Relaxed crystal structures

CdZnSi2P4 (I-4), relaxed in r2SCANh:
{"group": "I-4", "cell": {"a": 5.525, "c": 10.49}, "sites": [["Cd", "2a", 0, 0, 0], ["Zn", "2c", 0, 0.5, 0.25], ["Si", "2b", 0, 0, 0.5], ["Si", "2d", 0, 0.5, 0.75], ["P", "8g", 0.2177, 0.2388, 0.6302]]}

CdZnAs4 (F222), relaxed in r2SCANh:
{"group": "F222", "cell": {"a": 11.358, "b": 10.823, "c": 4.543}, "sites": [["Cd", "4a", 0, 0, 0], ["Zn", "4c", 0.25, 0.25, 0.25], ["As", "16k", 0.1575, 0.1009, 0.6148]]}

CdSbAs (I212121), relaxed in r2SCANh:
{"group": "I2_12_12_1", "cell": {"a": 8.765, "b": 7.908, "c": 4.892}, "sites": [["Cd", "4c", 0, 0.25, 0.8858], ["As", "4a", 0.0662, 0, 0.25], ["Sb", "4b", 0.25, 0.7881, 0]]}

CdSb2 (P41212), relaxed in r2SCANh:
{"group": "P4_12_12", "cell": {"a": 6.2, "c": 22.315}, "sites": [["Cd", "8b", 0.1455, 0.6404, 0.0513], ["Sb", "8b", 0.0064, 0.9807, 0.1268], ["Sb", "8b", 0.8276, 0.3104, 0.0543]]}

HgCdAs4 (F222), relaxed in r2SCANh:
{"group": "F222", "cell": {"a": 11.365, "b": 11.389, "c": 4.723}, "sites": [["Cd", "4a", 0, 0, 0], ["Hg", "4c", 0.25, 0.25, 0.25], ["As", "16k", 0.1566, 0.0932, 0.6238]]}

CdGe7P2 (I-4m2), relaxed in r2SCANh:
{"group": "I-4m2", "cell": {"a": 3.968, "c": 28.74}, "sites": [["Cd", "2a", 0, 0, 0], ["P", "4f", 0, 0.5, 0.0553], ["Ge", "4e", 0, 0, 0.3983], ["Ge", "4f", 0, 0.5, 0.849], ["Ge", "4e", 0, 0, 0.2004], ["Ge", "2c", 0, 0.5, 0.25]]}

Tl2CdTe2 (Ibam), relaxed in r2SCANh:
{"group": "Ibam", "cell": {"a": 7.337, "b": 14.043, "c": 7.048}, "sites": [["Cd", "4a", 0, 0, 0.25], ["Te", "8j", 0.2132, 0.1167, 0], ["Tl", "8j", 0.1708, 0.3591, 0]]}

Tl4CdTe3 (I4/mcm), relaxed in r2SCANh:
{"group": "I4/mcm", "cell": {"a": 8.72, "c": 13.235}, "sites": [["Cd", "4c", 0, 0, 0], ["Te", "4a", 0, 0, 0.25], ["Te", "8h", 0.3309, 0.8309, 0], ["Tl", "16l", 0.1455, 0.6455, 0.1594]]}

HfCdP2 (P3m1), relaxed in r2SCANh:
{"group": "P3m1", "cell": {"a": 3.857, "c": 6.753}, "sites": [["Hf", "1a", 0, 0, 0], ["P", "1b", "1/3", "2/3", 0.1974], ["Cd", "1b", "1/3", "2/3", 0.5635], ["P", "1c", "2/3", "1/3", 0.771]]}

CdInGeSb3 (P21), relaxed in r2SCANh:
{"group": "P2_1", "cell": {"a": 11.056, "b": 6.046, "c": 6.063, "beta": 90.12}, "sites": [["Cd", "2a", 0.8439, 0.64, 0.4045], ["Sb", "2a", 0.0025, 0.9707, 0.2596], ["Sb", "2a", 0.8543, 0.3032, 0.0778], ["In", "2a", 0.3733, 0.6439, 0.0902], ["Ge", "2a", 0.5019, 0.9808, 0.2506], ["Sb", "2a", 0.3703, 0.307, 0.4235]]}

CdGaSb3 (Pna21), relaxed in r2SCANh:
{"group": "Pna2_1", "cell": {"a": 17.462, "b": 6.174, "c": 6.092}, "sites": [["Cd", "4a", 0.8152, 0.136, 0.64], ["Ga", "4a", 0.0012, 0.7267, 0.7419], ["Sb", "4a", 0.8222, 0.8165, 0.2992], ["Sb", "4a", 0.9177, 0.006, 0.981], ["Sb", "4a", 0.9072, 0.4908, 0.5032]]}

Cu2CdTiTe4 (I-42m), relaxed in r2SCANh:
{"group": "I-42m", "cell": {"a": 6.168, "c": 12.163}, "sites": [["Cd", "2a", 0, 0, 0], ["Ti", "2b", 0, 0, 0.5], ["Cu", "4d", 0, 0.5, 0.25], ["Te", "8i", 0.2649, 0.2649, 0.1347]]}

CdZnAs4 (F222), relaxed in HSE06:
{"group": "F222", "cell": {"a": 11.387, "b": 10.859, "c": 4.563}, "sites": [["Cd", "4a", 0, 0, 0], ["Zn", "4c", 0.25, 0.25, 0.25], ["As", "16k", 0.1575, 0.1005, 0.616]]}
